Relaxed structures: R-3 ZnGeO3(0001) on R-3m SnSb2Te4(0001)

3 cells of ZnGeO3(0001) on 4 of SnSb2Te4(0001), with [01-10] along [1-210]; the film is strained by +0.8% and +0.8% in the plane and −0.4% along its normal. The learned potential PET-MAD placed the film on the substrate, for up to three pairs of terminations. DFT then relaxed up to 6 Å on each side of the interface, with the rest of the substrate held and the rest of the film rigid, and the same atoms of each slab alone.

The interface (24 Ge, 72 O, 16 Sb, 8 Sn, 32 Te and 24 Zn atoms), relaxed in r2SCAN+rVV10:
176
Lattice="8.6659 0 0 -4.3329 7.5049 0 0 0 57.6" pbc="T T F"
Te 2.168 1.255 6.654
Te 6.501 1.255 6.654
Te 0.002 5.007 6.654
Te 4.335 5.007 6.654
Sb 0.004 0.007 8.319
Sb 4.337 0.007 8.319
Sb -2.162 3.759 8.319
Sb 2.171 3.759 8.319
Te -0.002 2.504 10.302
Te 4.331 2.504 10.302
Te -2.168 6.256 10.302
Te 2.165 6.256 10.302
Sn 2.167 1.251 12.176
Sn 6.499 1.251 12.176
Sn 0 5.003 12.176
Sn 4.333 5.003 12.176
Te 0 0 14.056
Te 4.333 0 14.056
Te -2.167 3.752 14.056
Te 2.166 3.752 14.056
Sb 0 2.502 16.031
Sb 4.333 2.502 16.031
Sb -2.167 6.254 16.031
Sb 2.167 6.254 16.031
Te 2.167 1.251 17.689
Te 6.499 1.251 17.689
Te 0 5.003 17.689
Te 4.333 5.003 17.689
Te 0 0 20.765
Te 4.333 0 20.765
Te -2.167 3.752 20.765
Te 2.166 3.752 20.765
Sb 0 2.502 22.423
Sb 4.333 2.502 22.423
Sb -2.167 6.254 22.423
Sb 2.167 6.254 22.423
Te 2.167 1.251 24.398
Te 6.499 1.251 24.398
Te 0 5.003 24.398
Te 4.333 5.003 24.398
Sn 0 0 26.279
Sn 4.333 0 26.279
Sn -2.167 3.752 26.279
Sn 2.166 3.752 26.279
Te 2.177 6.238 28.147
Te 0.034 2.522 28.171
Te 4.356 2.472 28.167
Te -2.184 6.237 28.172
Sb 6.362 1.314 30.093
Sb 0 4.886 30.125
Sb 4.407 5.102 30.119
Sb 2.139 1.251 30.223
Te 4.361 0.067 31.806
Te 2.104 3.703 31.831
Te 6.509 3.73 31.798
Te -4.257 7.453 31.839
Zn 5.018 1.126 34.428
Zn 0.714 3.628 34.434
Zn 5.035 6.158 34.447
O 0.716 1.767 34.819
O 3.406 2.056 34.827
O 6.623 2.075 34.815
O 5.05 4.292 34.816
O -0.909 4.545 34.817
O -2.017 7.09 34.819
O 2.292 4.6 34.882
O 0.738 6.775 34.875
O 3.397 7.037 34.87
Ge 7.916 1.135 35.791
Ge 3.59 3.641 35.797
Ge -0.741 6.135 35.794
Ge 2.145 1.136 35.934
Ge 6.477 3.636 35.92
Ge 2.143 6.138 35.989
O 3.455 0.175 36.929
O 0.656 0.478 36.926
O -0.873 2.682 36.912
O 2.317 2.752 36.931
O 4.993 2.975 36.914
O -2.02 5.252 36.912
O 6.652 0.267 36.959
O 3.471 5.172 36.961
O 0.642 5.474 36.963
Zn 5.021 1.141 37.709
Zn 0.699 3.624 37.711
Zn 5.044 6.145 37.712
Zn 7.916 1.129 38.668
Zn 3.586 3.642 38.669
Zn -0.738 6.137 38.668
O 3.652 1.787 39.413
O 6.287 2.003 39.413
O 0.824 2.116 39.413
O -0.681 4.288 39.413
O 1.954 4.504 39.413
O 5.157 4.618 39.413
O 3.652 6.79 39.413
O -2.379 7.006 39.413
O 0.824 7.119 39.413
Ge 2.143 1.134 40.319
Ge 6.476 3.636 40.319
Ge 2.143 6.138 40.319
Ge 5.032 1.134 40.614
Ge 0.699 3.636 40.614
Ge 5.032 6.138 40.614
O 6.351 0.153 41.52
O 0.889 0.266 41.52
O 3.522 0.482 41.52
O 2.018 2.655 41.52
O 5.222 2.767 41.52
O -0.811 2.984 41.52
O -2.315 5.157 41.52
O 0.889 5.269 41.52
O 3.522 5.485 41.52
Zn 7.921 1.134 42.279
Zn 3.588 3.636 42.279
Zn -0.745 6.137 42.279
Zn 2.144 1.134 43.231
Zn 6.477 3.636 43.231
Zn 2.144 6.138 43.231
O 6.541 1.787 43.989
O 0.509 2.003 43.989
O 3.713 2.116 43.989
O 2.208 4.288 43.989
O 4.842 4.504 43.989
O -0.62 4.618 43.989
O -2.125 6.79 43.989
O 0.509 7.006 43.989
O 3.712 7.119 43.989
Ge 5.032 1.134 44.895
Ge 0.699 3.636 44.895
Ge 5.032 6.138 44.895
Ge 7.92 1.134 45.19
Ge 3.587 3.636 45.19
Ge -0.745 6.138 45.19
O 0.574 0.153 46.096
O 3.777 0.266 46.096
O 6.41 0.482 46.096
O 4.907 2.655 46.096
O -0.555 2.767 46.096
O 2.078 2.984 46.096
O 0.574 5.157 46.096
O 3.777 5.269 46.096
O -2.255 5.485 46.096
Zn 2.143 1.134 46.864
Zn 6.476 3.636 46.864
Zn 2.143 6.137 46.864
Zn 5.033 1.133 47.782
Zn 0.7 3.635 47.782
Zn 5.033 6.137 47.782
O 0.747 1.804 48.585
O 3.423 2.007 48.585
O 6.593 2.092 48.586
O 5.08 4.305 48.585
O -0.91 4.508 48.585
O 2.26 4.594 48.586
O 0.747 6.807 48.585
O 3.423 7.01 48.585
O -2.073 7.096 48.586
Ge 7.921 1.133 49.575
Ge 3.588 3.635 49.575
Ge -0.745 6.136 49.575
Ge 2.143 1.133 49.734
Ge 6.476 3.635 49.734
Ge 2.143 6.137 49.734
O 3.428 0.178 50.685
O 6.66 0.222 50.683
O 0.673 0.498 50.684
O -0.905 2.68 50.685
O 2.327 2.723 50.683
O 5.006 3 50.684
O -2.006 5.225 50.683
O 3.428 5.181 50.685
O 0.673 5.501 50.684
Zn 5.031 1.134 50.944
Zn 0.698 3.635 50.944
Zn 5.031 6.137 50.944

The strained slab of R-3 ZnGeO3(0001) alone (24 Ge, 72 O and 24 Zn atoms), relaxed in r2SCAN+rVV10:
120
Lattice="8.6659 0 0 -4.3329 7.5049 0 0 0 30.24" pbc="T T F"
Zn 5.03 1.131 6.931
Zn 0.698 3.632 6.931
Zn 5.03 6.133 6.931
O 0.722 1.766 7.191
O 3.402 2.042 7.191
O 6.634 2.086 7.191
O 5.055 4.266 7.191
O -0.931 4.543 7.191
O 2.301 4.587 7.191
O 0.723 6.769 7.191
O 3.402 7.045 7.19
O -2.032 7.087 7.191
Ge 7.919 1.13 8.14
Ge 3.586 3.631 8.14
Ge -0.746 6.133 8.14
Ge 2.142 1.13 8.299
Ge 6.475 3.632 8.299
Ge 2.143 6.133 8.299
O 3.469 0.173 9.289
O 6.642 0.257 9.289
O 0.65 0.459 9.289
O -0.864 2.675 9.289
O 2.309 2.758 9.289
O 4.983 2.961 9.289
O 3.468 5.176 9.289
O -2.024 5.26 9.289
O 0.65 5.462 9.288
Zn 5.032 1.129 10.093
Zn 0.699 3.631 10.093
Zn 5.032 6.132 10.093
Zn 7.92 1.13 11.01
Zn 3.587 3.632 11.011
Zn -0.746 6.134 11.01
O 3.651 1.783 11.778
O 6.286 1.999 11.778
O 0.823 2.112 11.778
O -0.682 4.284 11.778
O 1.953 4.5 11.778
O 5.156 4.614 11.778
O 3.651 6.786 11.778
O -2.38 7.002 11.778
O 0.823 7.115 11.778
Ge 2.143 1.13 12.684
Ge 6.475 3.632 12.684
Ge 2.143 6.134 12.684
Ge 5.031 1.13 12.979
Ge 0.698 3.632 12.979
Ge 5.031 6.134 12.979
O 6.35 0.149 13.885
O 0.888 0.262 13.885
O 3.521 0.478 13.885
O 2.018 2.651 13.885
O 5.221 2.763 13.885
O -0.812 2.98 13.885
O -2.316 5.153 13.885
O 0.888 5.265 13.885
O 3.521 5.481 13.885
Zn 7.92 1.13 14.644
Zn 3.587 3.632 14.644
Zn -0.746 6.133 14.644
Zn 2.143 1.13 15.597
Zn 6.476 3.632 15.597
Zn 2.143 6.134 15.597
O 6.54 1.783 16.354
O 0.509 1.999 16.354
O 3.712 2.112 16.354
O 2.207 4.284 16.354
O 4.842 4.5 16.354
O -0.621 4.614 16.354
O -2.126 6.786 16.354
O 0.509 7.002 16.354
O 3.712 7.115 16.354
Ge 5.031 1.13 17.26
Ge 0.698 3.632 17.26
Ge 5.031 6.134 17.26
Ge 7.92 1.13 17.555
Ge 3.587 3.632 17.555
Ge -0.746 6.134 17.555
O 0.573 0.149 18.461
O 3.777 0.262 18.461
O 6.41 0.478 18.461
O 4.906 2.651 18.461
O -0.556 2.763 18.461
O 2.077 2.98 18.461
O 0.573 5.153 18.461
O 3.777 5.265 18.461
O -2.256 5.481 18.461
Zn 2.143 1.13 19.229
Zn 6.475 3.632 19.229
Zn 2.142 6.133 19.229
Zn 5.032 1.129 20.147
Zn 0.699 3.631 20.147
Zn 5.032 6.133 20.147
O 0.747 1.8 20.951
O 3.422 2.003 20.951
O 6.592 2.088 20.951
O 5.08 4.301 20.951
O -0.911 4.504 20.951
O 2.259 4.59 20.951
O 0.747 6.803 20.951
O 3.422 7.006 20.951
O -2.074 7.092 20.951
Ge 7.92 1.129 21.94
Ge 3.587 3.631 21.94
Ge -0.746 6.132 21.94
Ge 2.142 1.129 22.1
Ge 6.475 3.631 22.1
Ge 2.142 6.133 22.1
O 6.659 0.218 23.048
O 0.672 0.494 23.05
O 2.326 2.719 23.048
O 5.005 2.996 23.05
O -2.007 5.221 23.048
O 0.672 5.497 23.05
O 3.427 0.174 23.05
O -0.906 2.676 23.05
O 3.427 5.177 23.05
Zn 5.03 1.13 23.309
Zn 0.698 3.631 23.309
Zn 5.03 6.133 23.309
